Relaxed point defects in Ga3Se3As (Pc)

Each is one defect in a periodic cell, named by the atoms that it adds and removes. Nearby atoms may have rearranged, and its site needn't be the most stable one. Unless it was free, the lattice is the bulk crystal's, which may come from another functional.

Ga in place of one Se atom (As8Ga25Se23, charge +3), relaxed in r2SCAN+rVV10:
56
Lattice="4.5557 -7.83 6.3925 4.5557 7.83 6.3925 -4.4041 0 12.7182" pbc="T T T"
Se -0.051 -0.781 2.422
Ga 2.147 -0.966 3.202
As 2.404 -4.924 5.595
As 2.167 2.796 5.596
Se 2.396 -0.902 5.661
Ga 0.758 0.81 6.349
Ga 1.299 -2.936 6.364
Ga -1.604 -0.52 6.385
Se 4.558 -0.856 8.674
Se 4.519 -5.022 8.811
As 1.272 -2.899 8.785
Se -2.205 -0.861 8.798
Se 1.28 0.943 8.77
Se 4.525 2.809 8.817
As 1.273 4.931 8.781
Ga 3.626 4.986 9.426
Ga 3.634 -2.852 9.46
Ga 0.059 -0.971 9.644
Ga 6.694 -0.96 9.614
Ga 0.135 2.942 9.553
Se 3.499 0.93 11.844
Se 3.496 -2.667 11.934
As 0.096 -4.881 11.952
Se 7.022 -0.945 12.05
As 0.172 2.909 11.981
Se 3.515 4.951 11.97
Se 0.191 -0.922 12.061
Ga -1.096 -2.879 12.739
Ga 5.786 -2.922 12.747
Ga -1.181 1.01 12.771
Ga 5.657 0.981 12.772
Ga 2.466 2.79 12.802
Ga 2.235 -4.392 12.919
Se 2.375 -0.896 15.057
Se 2.343 -5.007 15.217
As -0.956 -2.894 15.166
Se -0.879 0.946 15.198
Se 5.918 0.962 15.223
Se 2.359 2.773 15.227
As -0.967 4.927 15.17
Ga 4.555 -0.95 15.888
Ga -2.139 2.904 15.886
Ga 4.686 2.931 15.903
Ga 1.337 4.854 15.931
Ga 1.378 -2.81 15.978
Se 1.26 -6.873 18.191
Se 1.28 0.889 18.196
Se 1.285 -2.721 18.413
Se 4.871 -0.847 18.401
Se 1.146 4.992 18.365
Ga 0.336 -4.907 19.074
Ga 3.614 -2.923 19.144
Ga 0.192 2.781 19.074
Ga 3.382 1.036 19.211
Se 3.682 0.952 21.613
Ga 2.435 2.939 22.283

Ga in place of one Se atom (As8Ga25Se23, charge -1), relaxed in r2SCAN+rVV10:
56
Lattice="4.5557 -7.83 6.3925 4.5557 7.83 6.3925 -4.4041 0 12.7182" pbc="T T T"
Se 0.041 -0.895 2.285
Ga 2.217 -1.016 3.18
Ga 2.268 2.783 3.219
As 2.354 -4.947 5.626
Se 2.413 -0.931 5.634
As 2.462 2.971 5.654
Ga 1.108 1.058 6.28
Ga 1.217 -2.938 6.393
Ga 4.581 -5.283 6.731
Se 1.214 0.921 8.733
As 1.222 -2.867 8.825
Se 4.469 -0.944 8.752
As 1.279 4.934 8.808
Se 4.526 2.817 8.868
Ga 4.487 -5.069 9.19
Ga -0.153 -0.992 9.52
Ga 0.097 2.931 9.539
Ga 6.642 -1.044 9.581
Ga 6.821 2.888 9.612
Ga 3.621 4.984 9.571
Ga 3.56 -2.934 9.709
Se 3.616 -6.549 11.399
Se -3.285 0.867 11.766
Se 3.339 0.942 11.88
As 0.166 -4.928 11.963
Se 0.212 -0.933 11.962
Se 6.926 -0.91 12.036
As 0.121 2.915 11.974
Se 3.46 5.088 12.019
Se 3.392 -2.608 12.186
Ga 2.521 -4.806 12.693
Ga -0.979 -2.919 12.716
Ga 5.519 1.012 12.71
Ga 2.459 2.948 12.719
Ga 5.737 -2.905 12.761
Ga -1.18 0.953 12.757
Se 2.255 6.944 15.024
Se 2.363 -5.096 15.136
As -0.934 -2.981 15.156
Se 2.27 -0.985 15.228
Se -0.772 0.856 15.182
Se 5.773 0.936 15.177
Se 2.31 2.824 15.173
As -0.995 4.84 15.191
Ga 4.616 2.958 15.918
Ga 1.343 4.961 15.897
Ga 1.37 -3.002 16.043
Ga 4.472 -1.018 15.99
Se 1.243 0.95 18.256
Se 4.738 -0.964 18.435
Se 1.268 5.048 18.372
Se 1.151 -3.01 18.477
Ga 3.398 0.978 19.149
Ga 3.465 -2.947 19.151
Ga 0.344 2.921 19.162
Se 3.619 0.897 21.591

Ga in place of one Se atom (As8Ga25Se23, charge -3), loosely relaxed in r2SCAN+rVV10:
56
Lattice="4.5557 -7.83 6.3925 4.5557 7.83 6.3925 -4.4041 0 12.7182" pbc="T T T"
Ga 1.768 2.884 2.912
Ga 2.201 -0.959 3.178
As 2.37 2.965 5.457
Se 2.377 -0.908 5.636
As 2.505 -4.898 5.676
Ga 1.226 -2.957 6.4
Ga 1.109 1.091 6.363
Ga 4.816 -5.042 6.968
Se 4.565 6.848 8.672
As 1.373 -2.869 8.821
Se 4.5 -0.96 8.842
Se 1.282 0.952 8.823
Se 4.531 2.79 8.797
As 1.254 4.935 8.795
Ga 4.004 -5.864 9.295
Ga 3.961 -3.295 9.423
Ga -0.073 -1.028 9.498
Ga 6.696 -1.016 9.564
Ga 0.089 2.942 9.569
Ga 3.592 4.904 9.566
Ga 6.811 2.925 9.657
Se 3.443 0.97 11.877
Se 3.412 -6.87 12.004
As 0.174 -4.887 11.978
Se 3.442 -2.734 12.017
Se 0.213 -0.929 11.959
As 0.14 2.933 12.001
Se 3.461 5.057 12.005
Se 6.952 -0.915 12.052
Ga -1.004 -2.895 12.728
Ga 5.729 -2.934 12.737
Ga 5.633 1.068 12.718
Ga 2.481 2.928 12.735
Ga 2.518 -4.801 12.78
Ga -1.184 0.955 12.751
Se 2.294 -0.918 15.044
Se 2.306 6.94 15.038
Se 2.33 -4.999 15.214
As -0.951 -2.933 15.166
Se -0.877 0.935 15.166
Se 5.762 0.936 15.205
Se 2.348 2.849 15.19
As -0.998 4.85 15.182
Ga 4.669 3.026 15.918
Ga 1.33 4.985 15.894
Ga 1.379 -2.861 16.001
Ga 4.431 -1.001 15.951
Se 1.269 -6.828 18.194
Se 1.236 0.967 18.23
Se 1.233 -2.821 18.4
Se 4.741 -0.901 18.385
Se 1.247 5.066 18.359
Ga 3.505 -2.883 19.15
Ga 3.381 1.032 19.146
Ga 0.238 2.93 19.075
Se 3.643 0.952 21.582

Ga in place of one Se atom (As8Ga25Se23, charge +2, atomic moments summing to 0.7 μB), relaxed in r2SCAN+rVV10:
56
Lattice="4.5557 -7.83 6.3925 4.5557 7.83 6.3925 -4.4041 0 12.7182" pbc="T T T"
Ga 2.104 -0.938 3.183
Ga 2.27 2.934 3.199
As 2.395 -4.839 5.61
Se 2.088 -0.69 5.635
As 2.231 2.883 5.621
Ga 0.402 1.162 6.307
Ga 1.265 -2.839 6.377
Se 4.549 -0.861 8.649
Se 1.192 0.968 8.678
Se 4.496 6.979 8.682
Se 4.52 -4.99 8.845
As 1.272 -2.885 8.8
Se 4.54 2.8 8.84
As 1.262 4.915 8.764
Se -2.255 -0.889 8.866
Ga 3.604 4.97 9.43
Ga 3.631 -2.816 9.543
Ga 0.038 -0.958 9.624
Ga 6.687 -0.924 9.589
Ga 0.097 2.938 9.576
Se 3.511 0.914 11.836
As 0.347 -4.952 11.996
Se 3.471 -2.74 11.998
Se 0.226 -0.901 12.043
Se 7.029 -0.88 12.02
As 0.156 2.892 12
Se 3.482 4.892 11.968
Ga 2.776 -4.974 12.748
Ga -0.898 -2.957 12.747
Ga 5.792 -2.851 12.711
Ga -1.196 0.99 12.773
Ga 5.665 1.038 12.767
Ga 2.449 2.75 12.814
Ga 2.738 7.21 12.791
Se 2.363 -0.882 15.074
Se 2.363 -5.015 15.193
As -0.933 -2.864 15.181
Se -0.897 0.961 15.203
Se 5.927 0.957 15.215
Se 2.386 2.754 15.243
As -0.961 4.942 15.185
Ga 1.418 -2.854 15.931
Ga 4.554 -0.966 15.855
Ga 4.713 2.927 15.959
Ga 1.342 4.816 15.965
Se 1.284 0.899 18.231
Se 1.214 -6.893 18.265
Se 1.282 -2.74 18.387
Se 4.778 -0.89 18.381
Se 1.298 4.937 18.397
Ga 0.321 -4.894 19.101
Ga 0.226 2.806 19.1
Ga 3.581 -2.948 19.163
Ga 3.419 1.096 19.175
Se 3.686 0.981 21.602
Ga 2.454 2.97 22.289

Ga in place of one Se atom (As8Ga25Se23, charge -2, atomic moments summing to 0.6 μB), loosely relaxed in r2SCAN+rVV10:
56
Lattice="4.5557 -7.83 6.3925 4.5557 7.83 6.3925 -4.4041 0 12.7182" pbc="T T T"
Se 0.012 -0.918 2.307
Ga 2.057 2.795 3.102
Ga 2.2 -0.98 3.18
As 2.423 -4.918 5.629
Se 2.403 -0.926 5.64
As 2.415 2.958 5.59
Ga 1.226 -2.948 6.394
Ga 1.108 1.059 6.355
Ga 4.729 -5.164 6.734
As 1.251 -2.858 8.824
Se 4.483 -0.987 8.773
Se 1.26 0.936 8.806
Se 4.519 2.804 8.83
As 1.254 4.937 8.812
Ga 4.259 -5.362 9.132
Ga -0.137 -0.991 9.506
Ga 3.651 -3.079 9.634
Ga 6.662 -1.041 9.572
Ga 0.092 2.935 9.57
Ga 6.804 2.901 9.624
Ga 3.6 4.953 9.568
Se -3.25 0.915 11.725
Se 3.503 -6.738 11.764
Se 3.406 0.953 11.884
As 0.159 -4.906 11.981
Se 0.211 -0.939 11.953
Se 6.94 -0.921 12.037
As 0.14 2.927 12.004
Se 3.462 5.064 12.013
Se 3.409 -2.672 12.134
Ga -0.998 -2.904 12.729
Ga 5.592 1.043 12.72
Ga 2.484 2.931 12.738
Ga 2.509 -4.825 12.764
Ga 5.738 -2.924 12.762
Ga -1.171 0.952 12.753
Se 2.268 6.933 15.003
Se 2.3 -0.927 15.109
Se 2.343 -5.035 15.195
As -0.955 -2.954 15.167
Se -0.807 0.886 15.173
Se 5.816 0.947 15.194
Se 2.332 2.823 15.194
As -1.009 4.832 15.191
Ga 4.649 2.974 15.926
Ga 1.329 4.962 15.886
Ga 1.379 -2.902 15.998
Ga 4.465 -0.977 15.959
Se 1.24 0.949 18.25
Se 1.213 -2.895 18.404
Se 4.748 -0.936 18.403
Se 1.256 5.047 18.358
Ga 3.393 0.991 19.148
Ga 0.291 2.918 19.115
Ga 3.49 -2.912 19.154
Se 3.622 0.919 21.588

Ga in place of one As atom (As7Ga25Se24, charge -1, atomic moments summing to 0.6 μB), relaxed in r2SCAN+rVV10:
56
Lattice="4.5557 -7.83 6.3925 4.5557 7.83 6.3925 -4.4041 0 12.7182" pbc="T T T"
Ga 2.146 -0.989 3.204
Ga 2.27 2.86 3.258
As 2.359 -4.899 5.621
Ga 2.384 2.939 5.617
Se 2.39 -0.906 5.658
Ga 1.184 -2.904 6.366
Ga 0.998 1.034 6.411
Se 4.541 -0.928 8.711
Se 4.54 6.901 8.707
Se 4.522 -5.041 8.791
As 1.25 -2.908 8.797
Se 4.59 2.775 8.84
As 1.259 4.936 8.814
Se 1.283 0.928 8.856
Ga 3.62 4.903 9.53
Ga 3.602 -2.907 9.556
Ga -0.078 -0.995 9.573
Ga 6.701 -1.011 9.618
Ga 0.101 2.944 9.565
Se 3.409 -6.871 11.876
Se 3.43 0.937 11.882
As 0.145 -4.903 11.992
Se 3.368 -2.749 12.008
Se 0.202 -0.918 12.006
As 0.14 2.922 11.994
Se 3.44 5.033 11.991
Se 6.921 -0.943 12.069
Ga 2.472 -4.893 12.746
Ga -1.014 -2.904 12.732
Ga -1.186 0.984 12.734
Ga 2.485 2.9 12.749
Ga 5.682 -2.988 12.762
Ga 5.59 0.997 12.771
Se 2.366 -0.927 15.05
Se 2.334 6.891 15.042
Se -0.896 0.897 15.14
Se 2.343 -5.03 15.198
As -0.933 -2.917 15.168
Se 5.85 0.943 15.222
Se 2.335 2.794 15.198
As -0.962 4.886 15.168
Ga 1.408 -2.879 15.925
Ga 4.641 2.928 15.949
Ga 1.375 4.94 15.938
Ga 4.509 -0.988 15.989
Se 1.219 -6.894 18.217
Se 1.312 0.879 18.247
Se 1.248 -2.782 18.372
Se 4.803 -0.927 18.427
Se 1.255 5.005 18.38
Ga 0.29 -4.924 19.096
Ga 3.559 -2.896 19.143
Ga 0.244 2.819 19.069
Ga 3.425 0.984 19.17
Se 3.673 0.919 21.616
Ga 2.457 2.917 22.308

Se in place of one As atom (As15Ga48Se49, charge +1), relaxed in r2SCAN+rVV10:
112
Lattice="4.4041 7.83 -12.7182 -4.4041 7.83 12.7182 13.5154 7.83 0.0668" pbc="T T T"
Se 4.376 6.895 -10.411
As 14.615 12.744 -10.228
Ga 6.689 10.754 -9.614
Ga 10.227 12.75 -9.521
Ga 13.294 14.669 -9.47
Se 3.292 8.81 -7.305
Se 3.285 5.05 -7.091
Se 6.76 10.759 -7.083
Se 10.034 12.903 -7.064
Se 6.823 6.921 -7.05
Se 13.573 14.744 -7.024
Ga 5.363 8.717 -6.28
Ga 2.325 10.733 -6.346
Ga 9.222 10.753 -6.291
Ga 5.541 12.83 -6.297
Ga 12.362 12.761 -6.297
Ga 12.187 16.652 -6.285
Se 2.188 6.894 -4.051
Se 8.938 6.886 -4.021
Se 8.941 14.72 -4.032
As 5.656 4.905 -3.898
Se 5.728 8.762 -3.877
Se 2.174 10.606 -3.909
Se 8.925 10.607 -3.878
As 5.659 12.726 -3.885
As 12.405 12.742 -3.867
Se 12.47 16.583 -3.843
Ga 1.244 4.926 -3.19
Ga 1.236 12.76 -3.177
Ga 4.334 6.822 -3.133
Ga 4.473 10.735 -3.144
Ga 11.258 10.735 -3.121
Ga 8.013 12.771 -3.138
Ga 4.327 14.676 -3.137
Ga 11.09 14.673 -3.107
Ga 11.252 18.57 -3.121
Se 1.081 8.772 -0.877
Se 7.837 8.777 -0.858
Se 7.837 16.602 -0.838
Se 1.083 5.054 -0.739
Se 7.845 5.055 -0.699
Se 4.615 6.909 -0.688
Se 11.371 6.915 -0.665
As 11.306 10.75 -0.688
As 4.554 10.75 -0.715
Se 1.082 12.881 -0.73
Se 7.84 12.883 -0.697
Se 4.615 14.739 -0.691
Se 11.367 14.74 -0.663
As 11.31 18.584 -0.688
Ga 0.148 2.905 -0.027
Ga 3.389 4.921 0.018
Ga 3.227 8.823 0.04
Ga 0.143 10.735 -0.003
Ga 6.905 10.734 0.031
Ga 3.387 12.753 0.025
Ga 3.236 16.658 0.032
Ga 6.909 18.57 0.024
Ga 9.986 8.819 0.065
Ga 10.151 12.756 0.055
Ga 9.99 16.657 0.071
Ga 10.154 20.586 0.056
Se -0.024 6.904 2.292
Se 6.732 6.897 2.344
Se 6.729 14.722 2.339
Se -0.029 2.787 2.443
Se -0.017 10.615 2.445
As 3.462 4.931 2.469
Se 3.509 8.757 2.489
Se 10.262 8.757 2.513
Se 6.737 10.615 2.477
As 3.453 12.744 2.46
As 10.2 12.742 2.49
Se 3.514 16.589 2.506
Se 10.267 16.583 2.518
Se 6.745 18.438 2.473
Ga -0.967 4.946 3.152
Ga 2.12 6.855 3.21
Ga 2.286 10.745 3.204
Ga 9.043 10.739 3.234
Ga -0.959 12.755 3.178
Ga 5.801 12.757 3.213
Ga 2.12 14.66 3.211
Ga 8.884 14.676 3.247
Ga 9.054 18.573 3.233
Se -1.12 8.772 5.489
Se 5.636 8.778 5.512
Se 5.62 16.607 5.502
Se -1.126 5.039 5.609
As 2.355 10.754 5.638
Se 2.421 6.902 5.662
As 9.101 10.752 5.669
Se 5.635 12.88 5.66
Se 9.16 14.743 5.693
As 9.101 18.585 5.667
Ga 1.027 8.836 6.404
Ga -2.063 10.735 6.359
Ga 4.701 10.736 6.397
Ga 1.185 12.745 6.389
Ga 7.942 12.755 6.418
Ga 7.79 16.654 6.427
Se -2.217 6.878 8.649
Se 1.309 8.75 8.847
Se -2.222 10.611 8.807
Se 4.539 10.613 8.842
As 8.004 12.741 8.848
Se 8.065 16.583 8.869
Ga 0.085 10.738 9.566
Ga 3.601 12.754 9.573
Ga 6.685 14.668 9.609
Se -3.322 8.761 11.85
As 0.153 10.755 12.001
